Relaxed surfaces of KTa4BTe4 (Ima2)

Miller indices refer to the conventional cell with roughly a = 4.8 Å, b = 20.1 Å, c = 11.2 Å. A slab's termination, or an adsorbate's site, needn't be the most stable one. Unless it was free, the lattice is the bulk crystal's, which may come from another functional.

A (112) slab (6 B, 6 K, 24 Ta and 24 Te atoms), relaxed in r2SCAN with the first 28 atoms held:
60
Lattice="11.7938 0 0 -4.4249 12.8233 0 0 0 29.1022" pbc="T T F"
Ta 2.398 8.242 12.017
Ta 2.948 3.715 12.472
B 1.899 5.905 12.511
Te 3.109 11.08 12.622
Ta 0.014 4.369 12.712
K 8.247 9.318 12.71
K 6.701 1.677 13.156
Ta 4.212 6.187 13.232
Ta 0.076 7.117 13.564
Ta 4.253 8.928 14.094
Te 1.198 2.232 14.162
B 2.375 7.383 14.301
Ta 1.337 9.59 14.323
Ta 1.888 5.044 14.793
Te 6.447 7.269 14.881
Te 6.12 11.102 14.94
Te 4.515 3.941 15.006
Te -0.88 5.177 15.42
Te 0.723 12.309 15.378
Te -1.218 8.987 15.501
Ta 3.351 11.198 15.597
Ta 3.901 6.671 16.052
B 2.851 8.861 16.091
Te 8.486 1.213 16.202
Ta 0.967 7.325 16.292
K -2.595 12.274 16.29
K 7.653 4.634 16.736
Ta 5.164 9.143 16.812
Te 3.508 4.173 7.201
Te -1.073 4.922 7.472
Ta 1.415 5.315 8.555
K 7.344 5.914 8.795
Te 2.057 8.001 8.89
K 1.412 11.428 9.585
Ta 3.301 3.335 9.773
Ta -0.851 4.158 10.081
Te 10.2 1.566 10.565
B 1.382 4.289 10.609
Ta 3.257 5.975 10.582
Te 3.207 0.74 10.714
Ta 0.398 6.604 10.829
Te 5.525 4.267 11.21
Te 5.173 8.097 11.264
Ta 0.941 2.159 11.381
Te -0.272 9.312 11.719
Te 9.523 5.887 11.763
Ta 1.004 10.062 17.102
Ta 5.131 11.821 17.627
Te 2.154 5.172 17.741
B 3.277 10.226 17.763
Ta 2.291 12.466 17.825
Ta 2.826 7.974 18.333
Te 5.471 6.963 18.633
Te 7.308 10.407 18.653
Te 0.075 8.178 19.019
B 3.662 11.474 19.208
Te -0.117 12.07 19.17
Ta 4.801 9.622 19.561
Ta 1.903 10.256 19.764
Te 3.154 8.457 21.433

A (112) slab (10 B, 10 K, 40 Ta and 40 Te atoms), relaxed in r2SCAN with the first 28 atoms held:
100
Lattice="11.7938 0 0 -4.4249 12.8233 0 0 0 36.2623" pbc="T T F"
Ta 3.351 11.198 15.597
Ta 3.901 6.671 16.052
B 2.851 8.861 16.091
Te 8.486 1.213 16.202
Ta 0.967 7.325 16.292
K -2.595 12.274 16.29
K 7.653 4.634 16.736
Ta 5.164 9.143 16.812
Ta 1.028 10.073 17.144
Te 2.15 5.188 17.742
Ta 5.205 11.884 17.674
B 3.327 10.339 17.881
Ta 2.289 12.546 17.903
Ta 2.84 8 18.374
Te -0.297 1.234 18.52
Te 7.399 10.225 18.461
Te 5.467 6.897 18.586
Te 6.1 2.442 18.959
Te 0.072 8.133 19
Te -0.266 11.943 19.081
Ta 8.728 1.331 19.177
Ta 4.853 9.627 19.632
B 3.804 11.817 19.671
Te 9.438 4.169 19.782
K 2.783 2.407 19.87
Ta 1.919 10.281 19.872
K 8.605 7.59 20.316
Ta 6.117 12.099 20.392
Te 3.828 4.651 7.501
Te -1.047 5.148 7.464
Ta 1.428 5.46 8.572
K 7.186 5.826 8.858
Te 2.061 8.119 8.989
K 1.282 11.568 9.68
Te 2.721 0.612 9.777
Ta 3.28 3.276 9.805
Te 10.313 1.555 9.971
Ta -0.826 4.206 10.021
B 1.387 4.322 10.572
Ta 3.261 5.945 10.603
Ta 0.422 6.62 10.868
Ta 0.924 2.164 11.145
Te 5.484 4.037 11.329
Te 5.2 8.028 11.257
Te 9.524 5.834 11.76
Te -0.282 9.308 11.756
Ta 2.413 8.242 12.004
Ta 2.874 3.789 12.527
Te 3.116 11.083 12.586
Ta 0.094 4.443 12.724
B 1.945 6.035 12.686
K 8.201 9.292 12.722
K 8.282 1.862 12.844
Ta 4.23 6.181 13.243
Ta 0.069 7.149 13.601
Te 1.055 1.981 13.882
Ta 4.247 8.91 14.092
B 2.373 7.368 14.283
Ta 1.35 9.584 14.329
Ta 1.891 5.073 14.845
Te 6.462 7.243 14.868
Te 6.13 11.092 14.906
Te 4.454 3.867 14.975
Te -0.907 5.082 15.344
Te 0.743 12.315 15.334
Te -1.235 8.979 15.501
Ta 6.41 0.196 20.715
Ta 10.578 2.009 21.263
Te 3.109 8.131 21.325
B 8.698 0.448 21.432
Ta 7.645 2.665 21.473
Ta 3.797 10.964 21.938
Te 1.007 0.367 22.063
Te 0.651 4.261 22.185
Te 6.436 9.858 22.178
Te 7.022 5.43 22.551
Te 1.011 11.077 22.576
Te 5.068 2.078 22.654
Ta 9.638 4.268 22.715
Ta 5.804 12.586 23.215
B 9.169 1.985 23.272
Ta 7.278 0.413 23.44
Te -1.436 7.2 23.627
K 3.763 5.486 23.747
Ta -0.335 2.213 23.951
K -2.235 10.642 24.084
Ta 7.304 3.13 24.246
Ta -0.368 4.898 24.801
B 9.574 3.307 24.9
Te 4.052 11.094 24.905
Ta 8.557 5.535 24.994
Ta 9.127 1.056 25.472
Te -0.019 0.065 25.826
Te 1.794 3.538 25.912
Te 6.373 1.255 26.183
B 9.938 4.531 26.361
Te 6.198 5.173 26.413
Ta -0.708 2.691 26.733
Ta 8.186 3.313 26.93
Te 9.46 1.596 28.655
